Crystal record: Mg10SeSTe8 (C222)

Mg10SeSTe8 was derived from Mg5STe4 (I-4m2; itself a constructed crystal) by replacing 50% of the S by Se in an ordered pattern.

Method
HSE06: hybrid DFT (VASP), gave the structure
r2SCAN: meta-GGA DFT (VASP), relaxed for itself
PET-OMat-S+D3(BJ): machine-learned potential, relaxed for itself

Computing times, on virtual CPUs of a shared AMD EPYC server
Method | k-points | One run
HSE06 (VASP) | 3×3×3 | 12 min on 16 CPUs
r2SCAN (VASP) | 3×3×3 | 4.6 min on 4 CPUs
LMBJ (VASP) | 3×3×3 | 12 min on 1 CPU
DD-RSH-CAM (VASP) | 2×2×2 | 2.9 min on 12 CPUs
PET-OMat-S+D3(BJ) | n/a | under 1 s on 1 CPU
One run is the wall time to compute the 20-atom cell from scratch, at fixed geometry with those k-points, plus any analysis of its bands, orbitals and charges, which differs between methods. One run of DD-RSH-CAM (VASP) leaves out the run for its permittivity. Semilocal runs correct the energies, forces and stresses of HSE06 (VASP) for a coarse k-mesh, and a single run's time leaves them out.

Spin-orbit coupling is left out of the properties listed below, though the crystal holds Te. The formation energy's elemental references include the S8 molecule. The HSE06 k-mesh is coarse, which can put its gap about 0.05 eV off.

Properties
Method | Band gap (eV) | Formation energy (eV/atom) | Volume per atom (Å³) | Bulk modulus (GPa)
HSE06 | 3.03 | −1.104 | 31.57 | n/a
r2SCAN | 2.81 | −1.139 | 31.59 | n/a
PET-OMat-S+D3(BJ) | n/a | −0.902 | 30.97 | 40

In HSE06 the gap is direct in this ordered cell; the valence edge is mainly Te p; the conduction edge is mainly Te s and Mg s.

Stability
At 0 K, PET-OMat-S+D3(BJ) finds no imaginary vibration in a supercell of 80 atoms.

Structure
The crystal is orthorhombic (C222). Its primitive cell in extended XYZ format, in Å:
20
Lattice="-4.4845 4.4845 0 -4.4845 -4.4845 0 2.2423 2.2423 15.6972" pbc="T T T"
Mg -0.008 0.008 0
Mg -4.476 -0.008 0
Mg -0.066 0.001 6.586
Mg -4.419 -0.001 6.586
Mg -2.242 2.176 9.112
Mg -2.243 -2.176 9.112
Mg -4.469 4.483 12.393
Mg -4.5 0.002 12.393
Mg -2.244 2.258 3.304
Mg -6.725 2.227 3.304
Se -2.242 4.485 7.849
S -2.242 0 7.849
Te -6.727 0 1.639
Te -2.242 0 1.665
Te -2.242 4.485 14.059
Te -2.242 0 14.032
Te -4.485 2.242 4.95
Te -4.485 -2.242 4.948
Te -4.485 2.242 10.747
Te 0 2.242 10.749